Relaxed structures: Pm-3m KZnF3(110) on Ima2 Sr2In2O5(100)

3 cells of KZnF3(110) on 2 of Sr2In2O5(100), with [1-10] along [001]; the film is strained by +2.0% and +0.1% in the plane and −0.9% along its normal. The learned potential PET-MAD placed the film on the substrate, for up to three pairs of terminations. DFT then relaxed up to 6 Å on each side of the interface, with the rest of the substrate held and the rest of the film rigid, and the same atoms of each slab alone.

The interface (63 F, 24 In, 21 K, 60 O, 24 Sr and 21 Zn atoms), relaxed in r2SCAN+rVV10:
213
Lattice="5.8194 0 0 0 12.1175 0 0 0 57.6" pbc="T T F"
O 2.901 3.75 6.729
O 2.901 9.808 6.729
In 2.843 5.621 7.063
In 2.843 11.68 7.063
O 2.644 0.558 8.747
O 2.644 6.617 8.747
O 5.486 2.569 8.939
O 5.486 8.628 8.939
Sr 3.045 2.961 9.122
Sr 3.045 9.02 9.122
Sr 0.003 0.275 9.419
Sr 0.003 6.334 9.419
O 1.442 4.578 10.749
O 1.442 10.637 10.749
O 4.338 4.659 10.762
O 4.338 10.718 10.762
In 5.775 3.071 10.951
In 5.775 9.13 10.951
In 2.863 0.038 11.094
In 2.863 6.096 11.094
O 1.397 1.531 11.299
O 1.397 7.59 11.299
O 4.327 1.492 11.38
O 4.327 7.551 11.38
Sr 2.935 3.174 12.715
Sr 0.026 5.915 12.715
Sr 2.935 9.232 12.715
Sr 0.026 11.973 12.715
O 5.522 3.508 13.209
O 2.612 5.58 13.209
O 5.522 9.567 13.209
O 2.612 11.639 13.209
In 3.099 0.377 14.98
O 5.189 0.711 14.98
O 2.279 2.318 14.98
In 0.189 2.652 14.98
In 3.099 6.436 14.98
O 5.189 6.77 14.98
O 2.279 8.377 14.98
In 0.189 8.711 14.98
O 5.522 3.508 16.752
O 2.612 5.58 16.752
O 5.522 9.567 16.752
O 2.612 11.639 16.752
Sr 2.935 3.174 17.246
Sr 0.026 5.915 17.246
Sr 2.935 9.232 17.246
Sr 0.026 11.973 17.246
O 4.338 1.479 18.677
O 1.429 1.55 18.677
O 4.338 7.538 18.677
O 1.429 7.609 18.677
In 2.86 0 18.944
In 5.77 3.029 18.944
In 2.86 6.059 18.944
In 5.77 9.088 18.944
O 1.429 4.509 19.211
O 4.338 4.579 19.211
O 1.429 10.568 19.211
O 4.338 10.638 19.211
Sr 0.026 0.144 20.642
Sr 2.935 2.885 20.642
Sr 0.026 6.203 20.642
Sr 2.935 8.944 20.642
O 2.612 0.479 21.136
O 5.522 2.551 21.136
O 2.612 6.537 21.136
O 5.522 8.61 21.136
In 0.189 3.407 22.907
O 2.279 3.741 22.907
O 5.189 5.347 22.907
In 3.099 5.682 22.907
In 0.189 9.465 22.907
O 2.279 9.8 22.907
O 5.189 11.406 22.907
In 3.099 11.74 22.907
O 2.612 0.479 24.678
O 5.522 2.551 24.678
O 2.612 6.537 24.678
O 5.522 8.61 24.678
Sr 0.059 6.23 25.15
Sr 5.762 0.193 25.154
Sr 2.914 2.864 25.224
Sr 2.973 8.974 25.177
O 4.411 4.642 26.285
O 1.368 10.564 26.351
O 4.291 10.564 26.636
In 2.933 6.027 26.742
In 2.739 12.053 26.801
In 0.039 9.058 26.853
O 4.155 1.52 27.034
In 5.654 3.09 27.061
O 1.554 4.474 27.137
O 1.23 1.461 27.21
O 4.44 7.457 27.17
O 1.564 7.569 27.253
Sr 5.472 12.002 28.466
Sr 0.002 5.902 28.74
Sr 3.201 9.112 28.737
Sr 2.815 2.704 28.84
O 5.809 9.604 28.941
O 2.974 11.685 28.93
O 5.046 3.639 29.054
F 4.38 7.514 30.293
In 0.484 8.587 30.616
F 0.131 0.422 30.738
O 1.212 6.678 30.801
In 2.152 11.92 30.756
O 2.75 1.722 31.2
O 2.135 9.882 31.22
F 5.256 9.879 31.914
K 4.503 3.755 32.095
F 1.414 4.093 32.484
Zn 1.252 6.092 32.598
Zn 1.671 2.117 32.697
K 3.853 7.981 32.802
K 4.561 0.031 32.941
Zn 1.355 10.041 32.999
F 1.615 12.093 32.996
F 1.054 8.066 33.183
F 5.505 5.828 33.862
F 0.091 2.11 33.955
F 2.692 6.016 34.097
F 3.021 2.201 34.168
F 2.972 10.052 34.223
F 0.106 10.329 34.451
K 1.433 4.089 35.524
Zn 4.304 6.032 35.488
F 4.372 8.032 35.547
F 4.343 0.088 35.61
Zn 4.408 2.089 35.575
Zn 4.365 10.106 35.625
K 1.524 0.087 35.658
F 4.4 4.065 35.679
K 1.421 8.07 35.71
F 2.909 2.043 36.994
F 5.818 2.043 36.994
F 2.909 6.082 36.994
F 5.818 6.082 36.994
F 2.909 10.121 36.994
F 5.818 10.121 36.994
F 1.454 0.023 38.408
K 4.364 0.023 38.408
Zn 1.454 2.043 38.408
F 1.454 4.062 38.408
K 4.364 4.062 38.408
Zn 1.454 6.082 38.408
F 1.454 8.101 38.408
K 4.364 8.101 38.408
Zn 1.454 10.121 38.408
F 2.909 2.043 39.822
F 5.818 2.043 39.822
F 2.909 6.082 39.822
F 5.818 6.082 39.822
F 2.909 10.121 39.822
F 5.818 10.121 39.822
K 1.454 0.023 41.236
F 4.364 0.023 41.236
Zn 4.364 2.043 41.236
K 1.454 4.062 41.236
F 4.364 4.062 41.236
Zn 4.364 6.082 41.236
K 1.454 8.101 41.236
F 4.364 8.101 41.236
Zn 4.364 10.121 41.236
F 2.909 2.043 42.65
F 5.818 2.043 42.65
F 2.909 6.082 42.65
F 5.818 6.082 42.65
F 2.909 10.121 42.65
F 5.818 10.121 42.65
F 1.454 0.023 44.064
K 4.364 0.023 44.064
Zn 1.454 2.043 44.064
F 1.454 4.062 44.064
K 4.364 4.062 44.064
Zn 1.454 6.082 44.064
F 1.454 8.101 44.064
K 4.364 8.101 44.064
Zn 1.454 10.121 44.064
F 2.909 2.043 45.477
F 5.818 2.043 45.477
F 2.909 6.082 45.477
F 5.818 6.082 45.477
F 2.909 10.121 45.477
F 5.818 10.121 45.477
K 1.501 0.024 46.878
F 4.338 0.025 46.897
Zn 4.369 2.044 46.896
K 1.501 4.063 46.878
F 4.338 4.064 46.897
Zn 4.369 6.083 46.896
K 1.501 8.103 46.878
F 4.338 8.103 46.897
Zn 4.369 10.122 46.896
F 0.129 2.042 48.136
F 0.129 6.081 48.136
F 0.129 10.12 48.136
F 3.046 2.043 48.472
F 3.046 6.082 48.472
F 3.046 10.121 48.472
F 1.747 0.026 49.712
Zn 1.43 2.044 49.654
F 1.747 4.065 49.712
Zn 1.43 6.083 49.654
F 1.747 8.104 49.712
Zn 1.43 10.122 49.654
K 4.559 0.026 49.797
K 4.559 4.065 49.797
K 4.559 8.104 49.797
F 0.007 2.043 50.869
F 0.007 6.082 50.869
F 0.007 10.121 50.869

The strained slab of Pm-3m KZnF3(110) alone (63 F, 21 K and 21 Zn atoms), relaxed in r2SCAN+rVV10:
105
Lattice="5.8194 0 0 0 12.1175 0 0 0 33.6" pbc="T T F"
F 5.818 2.051 7.179
F 5.818 6.09 7.179
F 5.817 10.129 7.178
K 4.541 0.031 8.214
K 4.54 4.071 8.212
K 4.541 8.11 8.213
F 1.72 0.032 8.338
F 1.718 4.07 8.34
F 1.719 8.11 8.339
Zn 1.419 2.051 8.393
Zn 1.419 6.09 8.394
Zn 1.419 10.13 8.393
F 3.049 2.05 9.547
F 3.05 6.09 9.547
F 3.049 10.129 9.549
F 0.123 2.049 9.91
F 0.123 6.09 9.911
F 0.122 10.13 9.91
F 4.315 0.031 11.139
Zn 4.355 2.05 11.135
F 4.317 4.07 11.138
Zn 4.355 6.09 11.134
F 4.316 8.11 11.138
Zn 4.355 10.129 11.135
K 1.487 0.031 11.17
K 1.484 4.069 11.17
K 1.486 8.11 11.169
F 2.897 2.05 12.557
F 5.807 2.05 12.557
F 2.897 6.089 12.557
F 5.807 6.089 12.557
F 2.897 10.128 12.557
F 5.807 10.128 12.557
F 1.442 0.03 13.971
K 4.352 0.03 13.971
Zn 1.442 2.05 13.971
F 1.442 4.07 13.971
K 4.352 4.07 13.971
Zn 1.442 6.089 13.971
F 1.442 8.109 13.971
K 4.352 8.109 13.971
Zn 1.442 10.128 13.971
F 2.897 2.05 15.385
F 5.807 2.05 15.385
F 2.897 6.089 15.385
F 5.807 6.089 15.385
F 2.897 10.128 15.385
F 5.807 10.128 15.385
K 1.442 0.03 16.799
F 4.352 0.03 16.799
Zn 4.352 2.05 16.799
K 1.442 4.07 16.799
F 4.352 4.07 16.799
Zn 4.352 6.089 16.799
K 1.442 8.109 16.799
F 4.352 8.109 16.799
Zn 4.352 10.128 16.799
F 2.897 2.05 18.212
F 5.807 2.05 18.212
F 2.897 6.089 18.212
F 5.807 6.089 18.212
F 2.897 10.128 18.212
F 5.807 10.128 18.212
F 1.442 0.03 19.626
K 4.352 0.03 19.626
Zn 1.442 2.05 19.626
F 1.442 4.07 19.626
K 4.352 4.07 19.626
Zn 1.442 6.089 19.626
F 1.442 8.109 19.626
K 4.352 8.109 19.626
Zn 1.442 10.128 19.626
F 2.897 2.05 21.04
F 5.807 2.05 21.04
F 2.897 6.089 21.04
F 5.807 6.089 21.04
F 2.897 10.128 21.04
F 5.807 10.128 21.04
K 1.489 0.032 22.44
K 1.489 4.071 22.44
K 1.489 8.11 22.44
F 4.326 0.032 22.46
Zn 4.357 2.051 22.459
F 4.326 4.072 22.46
Zn 4.357 6.091 22.459
F 4.326 8.111 22.46
Zn 4.357 10.13 22.459
F 0.117 2.049 23.699
F 0.117 6.088 23.699
F 0.117 10.127 23.699
F 3.034 2.05 24.034
F 3.034 6.09 24.034
F 3.034 10.129 24.034
Zn 1.419 2.051 25.216
Zn 1.419 6.091 25.216
Zn 1.419 10.13 25.216
F 1.735 0.033 25.275
F 1.735 4.072 25.275
F 1.735 8.111 25.275
K 4.547 0.033 25.36
K 4.547 4.072 25.36
K 4.547 8.111 25.36
F 5.814 2.05 26.432
F 5.814 6.089 26.432
F 5.814 10.129 26.432
